Relaxed point defects in Ti8MoC6Sb2 (Pc)

Each is one defect in a periodic cell, named by the atoms that it adds and removes. Nearby atoms may have rearranged, and its site needn't be the most stable one. Unless it was free, the lattice is the bulk crystal's, which may come from another functional.

One interstitial He atom (C24HeMo4Sb8Ti32), relaxed in r2SCAN with the lattice free:
69
Lattice="8.3676 -0.0102 5.2434 -1.0279 9.2672 5.2599 -1.032 -9.292 5.3026" pbc="T T T"
Ti 1.996 0.793 2.206
Ti -0.479 -0.759 2.65
Ti -0.501 2.331 2.616
Ti -0.494 -3.865 2.654
Sb 4.014 -0.845 3.417
C 0.552 3.892 3.721
C 0.6 -2.321 3.783
C 0.603 0.775 3.769
Mo 1.407 2.341 4.824
Ti 1.524 5.41 4.824
Ti 1.452 -3.885 4.863
Ti 1.523 -0.779 4.862
Ti -1.025 -8.53 5.313
Ti -1.017 -2.317 5.273
Ti -0.998 0.754 5.281
Ti -0.99 3.878 5.269
Ti -1.004 6.955 5.263
Ti 5.873 -0.78 5.674
Ti 5.935 2.304 5.655
Sb 3.472 1.158 6.328
C 0.026 -6.952 6.436
C 0.022 -3.87 6.39
Sb 3.444 -2.596 6.36
C 0.079 -0.77 6.414
C 0.063 2.321 6.41
C 0.059 5.39 6.371
C 0.084 8.51 6.39
C 6.712 3.864 6.733
C 6.802 -2.313 6.757
C 6.793 0.755 6.764
Sb 3.328 5.411 7.081
Ti 0.919 -5.396 7.483
Mo 0.88 -2.341 7.49
Ti 0.958 0.781 7.459
Ti 0.972 3.863 7.5
Mo 0.91 6.929 7.457
Ti -1.526 -0.769 7.931
Ti -1.507 2.306 7.905
Ti 5.405 -5.441 8.312
Ti 5.432 -2.324 8.316
Ti 5.434 0.762 8.295
Ti 5.357 3.851 8.316
Ti 5.406 6.975 8.317
He 2.361 0.59 8.758
C -0.49 3.867 9.013
C -0.478 -2.339 9.056
C -0.425 0.75 9.062
Sb 2.888 -5.82 9.312
C 6.249 -6.968 9.395
C 6.22 -3.882 9.388
C 6.248 -0.776 9.404
C 6.249 2.301 9.38
C 6.22 5.4 9.376
C 6.275 8.504 9.394
Sb 2.87 -2.133 9.534
Sb 2.802 3.731 9.813
Ti 0.436 -0.789 10.139
Mo 0.34 2.342 10.148
Ti 7.326 -5.401 10.536
Ti 4.807 -3.88 10.94
Ti 4.872 -0.744 10.949
Ti 4.937 2.293 10.957
Ti 4.884 5.404 10.97
Sb 2.47 1.024 11.447
C 5.686 -2.328 12.024
C 5.738 3.858 12.013
C 5.78 0.75 12.059
Ti 6.815 -3.89 13.168
Ti 4.368 0.738 13.581
